Relaxed structures: P42/nmc ZrO2(100) on Pnnm PtO2(100)

3 cells of ZrO2(100) on 4 of PtO2(100), with [011] along [001]; the film is strained by +2.4% and −0.7% in the plane and −0.8% along its normal. The learned potential PET-MAD placed the film on the substrate, for up to three pairs of terminations. DFT then relaxed up to 6 Å on each side of the interface, with the rest of the substrate held and the rest of the film rigid, and the same atoms of each slab alone.

The interface (146 O, 40 Pt and 33 Zr atoms), relaxed in r2SCAN+rVV10:
219
Lattice="6.3087 0 0 0 9.0497 0 0 0 56" pbc="T T F"
O 0 1.444 7.355
O 3.154 1.444 7.355
O 0 5.969 7.355
O 3.154 5.969 7.355
Pt 1.574 2.271 8.201
Pt 4.729 2.271 8.201
Pt 1.574 6.796 8.201
Pt 4.729 6.796 8.201
O 3.153 3.373 8.818
O 6.307 3.373 8.818
O 3.153 7.898 8.818
O 6.307 7.898 8.818
O 1.578 1.1 9.793
O 4.733 1.1 9.793
O 1.578 5.624 9.793
O 4.733 5.624 9.793
Pt 0.001 -0.001 10.435
Pt 3.155 -0.001 10.435
Pt 0.001 4.524 10.435
Pt 3.155 4.524 10.435
O 1.579 3.445 11.086
O 4.733 3.445 11.086
O 1.579 7.969 11.086
O 4.733 7.969 11.086
O 0.002 1.188 12.048
O 3.156 1.188 12.048
O 0.002 5.713 12.048
O 3.156 5.713 12.048
Pt 1.577 2.262 12.693
Pt 4.731 2.262 12.693
Pt 1.577 6.787 12.693
Pt 4.731 6.787 12.693
O 0 3.347 13.322
O 3.154 3.347 13.322
O 0 7.872 13.322
O 3.154 7.872 13.322
O 1.577 1.085 14.315
O 4.731 1.085 14.315
O 1.577 5.609 14.315
O 4.731 5.609 14.315
Pt 0 0 14.944
Pt 3.154 0 14.944
Pt 0 4.525 14.944
Pt 3.154 4.525 14.944
O 1.577 3.44 15.573
O 4.731 3.44 15.573
O 1.577 7.965 15.573
O 4.731 7.965 15.573
O 0 1.178 16.565
O 3.154 1.178 16.565
O 0 5.703 16.565
O 3.154 5.703 16.565
Pt 1.577 2.262 17.195
Pt 4.731 2.262 17.195
Pt 1.577 6.787 17.195
Pt 4.731 6.787 17.195
O 0 3.347 17.824
O 3.154 3.347 17.824
O 0 7.872 17.824
O 3.154 7.872 17.824
O 1.577 1.085 18.816
O 4.731 1.085 18.816
O 1.577 5.609 18.816
O 4.731 5.609 18.816
Pt 0 0 19.445
Pt 3.154 0 19.445
Pt 0 4.525 19.445
Pt 3.154 4.525 19.445
O 1.577 3.44 20.075
O 4.731 3.44 20.075
O 1.577 7.965 20.075
O 4.731 7.965 20.075
O 0 1.178 21.067
O 3.154 1.178 21.067
O 0 5.703 21.067
O 3.154 5.703 21.067
Pt 1.577 2.262 21.696
Pt 4.731 2.262 21.696
Pt 1.577 6.787 21.696
Pt 4.731 6.787 21.696
O 0 3.347 22.325
O 3.154 3.347 22.325
O 0 7.872 22.325
O 3.154 7.872 22.325
O 1.577 1.085 23.317
O 4.731 1.085 23.317
O 1.577 5.609 23.317
O 4.731 5.609 23.317
Pt 3.155 0.009 23.93
Pt 6.308 0.01 23.939
Pt 0 4.52 23.94
Pt 3.152 4.518 23.943
O 1.579 7.97 24.532
O 4.729 7.976 24.531
O 1.569 3.441 24.582
O 4.736 3.439 24.583
O 3.157 1.191 25.547
O 0 5.707 25.537
O 3.151 5.702 25.547
O 6.301 1.185 25.579
Pt 1.575 6.796 26.138
Pt 4.728 6.796 26.131
Pt 1.585 2.251 26.207
Pt 4.718 2.267 26.208
O 0.004 7.901 26.7
O 3.151 7.907 26.726
O 3.137 3.33 26.792
O 0.008 3.357 26.851
O 4.737 5.55 27.671
O 1.566 5.625 27.766
O 1.64 1.085 27.858
O 4.67 1.085 27.88
Pt 6.304 9.036 28.327
Pt 3.165 4.561 28.357
Pt 6.3 4.559 28.45
Pt 3.169 8.868 28.478
O 1.48 7.932 29.094
O 4.87 7.887 29.096
O 4.711 3.545 29.196
O 1.551 3.644 29.252
O 3.372 5.857 29.833
O 6.187 0.907 30.151
O 3.251 0.4 30.425
O 6.294 5.568 30.387
Zr 4.42 2.055 30.579
Zr 0.137 7.908 30.737
Zr 2.026 4.978 30.9
O 2.775 3.047 31.289
O 1.68 6.945 31.645
O 5.406 2.629 32.259
O 5.114 7.37 32.286
Zr 3.132 8.155 32.35
O 0.902 0.035 32.413
Zr 1.425 2.146 32.59
Zr 5.455 5.259 32.571
O 3.396 5.395 32.565
O 0.981 4.271 32.701
O 3.205 1.068 32.859
Zr 4.51 2.134 34.25
O 0.354 6.165 34.197
O 2.562 7.547 34.219
O 0.447 1.601 34.327
O 2.586 3.075 34.281
O 4.838 4.388 34.301
Zr 2.283 5.172 34.28
Zr 0.238 8.278 34.295
O 4.762 0.047 34.466
O 3.202 1.241 36.063
Zr 1.328 2.185 36.061
O 5.323 2.743 36.061
O 1.099 4.257 36.063
Zr 5.534 5.201 36.061
O 3.22 5.76 36.061
O 5.305 7.274 36.063
Zr 3.431 8.218 36.061
O 1.117 8.776 36.061
O 4.713 0.062 37.846
O 0.496 1.567 37.845
Zr 4.485 2.137 37.844
O 2.61 3.079 37.846
O 4.702 4.583 37.845
Zr 2.382 5.154 37.844
O 0.507 6.095 37.846
O 2.599 7.6 37.845
Zr 0.279 8.17 37.844
O 3.202 1.241 39.629
Zr 1.328 2.185 39.627
O 5.323 2.743 39.627
O 1.099 4.257 39.629
Zr 5.534 5.201 39.627
O 3.22 5.76 39.627
O 5.305 7.274 39.629
Zr 3.431 8.218 39.627
O 1.117 8.776 39.627
O 4.713 0.062 41.412
O 0.496 1.567 41.41
Zr 4.485 2.137 41.41
O 2.61 3.079 41.412
O 4.702 4.583 41.41
Zr 2.382 5.154 41.41
O 0.507 6.095 41.412
O 2.599 7.6 41.41
Zr 0.279 8.17 41.41
O 3.202 1.241 43.194
Zr 1.328 2.185 43.192
O 5.323 2.743 43.192
O 1.099 4.257 43.194
Zr 5.534 5.201 43.192
O 3.22 5.76 43.192
O 5.305 7.274 43.194
Zr 3.431 8.218 43.192
O 1.117 8.776 43.192
O 4.75 0.061 44.856
Zr 4.458 2.073 44.868
O 2.647 3.078 44.856
Zr 2.355 5.089 44.868
O 0.544 6.094 44.856
Zr 0.252 8.106 44.868
O 0.494 1.605 45.012
O 4.7 4.622 45.012
O 2.597 7.638 45.012
O 3.04 1.115 46.791
O 5.162 2.669 46.768
O 0.937 4.131 46.791
O 3.059 5.686 46.768
O 5.143 7.148 46.791
O 0.956 8.703 46.768
Zr 1.021 1.946 47.038
Zr 5.226 4.963 47.038
Zr 3.124 7.979 47.038
Zr 4.143 1.902 48.304
Zr 2.04 4.918 48.304
Zr 6.246 7.935 48.304
O 6.261 1.194 48.58
O 2.19 2.777 48.618
O 4.158 4.21 48.58
O 0.088 5.794 48.618
O 2.055 7.227 48.58
O 4.293 8.81 48.618

The strained slab of P42/nmc ZrO2(100) alone (66 O and 33 Zr atoms), relaxed in r2SCAN+rVV10:
99
Lattice="6.3087 0 0 0 9.0497 0 0 0 32" pbc="T T F"
O 2.143 2.761 7.027
O 0.04 5.778 7.027
O 4.246 8.794 7.027
O 6.216 1.179 7.065
O 4.113 4.196 7.064
O 2.01 7.212 7.064
Zr 4.107 1.898 7.33
Zr 2.005 4.914 7.33
Zr 6.21 7.931 7.33
Zr 0.986 1.938 8.601
Zr 5.192 4.954 8.601
Zr 3.089 7.971 8.601
O 3.017 1.117 8.855
O 5.141 2.671 8.857
O 0.914 4.133 8.855
O 3.038 5.688 8.857
O 5.12 7.15 8.855
O 0.936 8.704 8.857
O 0.444 1.582 10.617
O 4.649 4.598 10.617
O 2.547 7.615 10.617
O 4.696 0.045 10.768
Zr 4.408 2.062 10.752
O 2.594 3.062 10.768
Zr 2.305 5.079 10.752
O 0.491 6.078 10.768
Zr 0.203 8.095 10.752
O 3.157 1.228 12.435
Zr 1.284 2.172 12.433
O 5.278 2.73 12.433
O 1.055 4.244 12.435
Zr 5.489 5.188 12.433
O 3.175 5.747 12.433
O 5.26 7.261 12.435
Zr 3.386 8.205 12.433
O 1.073 8.763 12.433
O 4.668 0.049 14.218
O 0.451 1.554 14.217
Zr 4.44 2.124 14.216
O 2.565 3.066 14.218
O 4.657 4.57 14.217
Zr 2.337 5.141 14.216
O 0.463 6.082 14.218
O 2.554 7.587 14.217
Zr 0.234 8.157 14.216
O 3.157 1.228 16
Zr 1.284 2.172 15.998
O 5.278 2.73 15.998
O 1.055 4.244 16
Zr 5.489 5.188 15.998
O 3.175 5.747 15.998
O 5.26 7.261 16
Zr 3.386 8.205 15.998
O 1.073 8.763 15.998
O 4.668 0.049 17.783
O 0.451 1.554 17.782
Zr 4.44 2.124 17.782
O 2.565 3.066 17.783
O 4.657 4.57 17.782
Zr 2.337 5.141 17.782
O 0.463 6.082 17.783
O 2.554 7.587 17.782
Zr 0.234 8.157 17.782
O 3.157 1.228 19.566
Zr 1.284 2.172 19.564
O 5.278 2.73 19.564
O 1.055 4.244 19.566
Zr 5.489 5.188 19.564
O 3.175 5.747 19.564
O 5.26 7.261 19.566
Zr 3.386 8.205 19.564
O 1.073 8.763 19.564
O 4.705 0.048 21.228
Zr 4.414 2.06 21.24
O 2.602 3.065 21.228
Zr 2.311 5.077 21.24
O 0.499 6.081 21.228
Zr 0.208 8.093 21.24
O 0.449 1.592 21.383
O 4.655 4.609 21.383
O 2.552 7.625 21.383
O 5.117 2.656 23.139
O 3.014 5.673 23.139
O 0.911 8.69 23.139
O 2.996 1.102 23.163
O 0.893 4.119 23.163
O 5.098 7.135 23.163
Zr 0.976 1.933 23.41
Zr 5.182 4.95 23.41
Zr 3.079 7.966 23.41
Zr 4.098 1.889 24.676
Zr 1.995 4.905 24.676
Zr 6.201 7.922 24.676
O 6.216 1.181 24.952
O 2.146 2.764 24.99
O 4.113 4.197 24.952
O 0.043 5.781 24.99
O 2.01 7.214 24.952
O 4.249 8.797 24.99
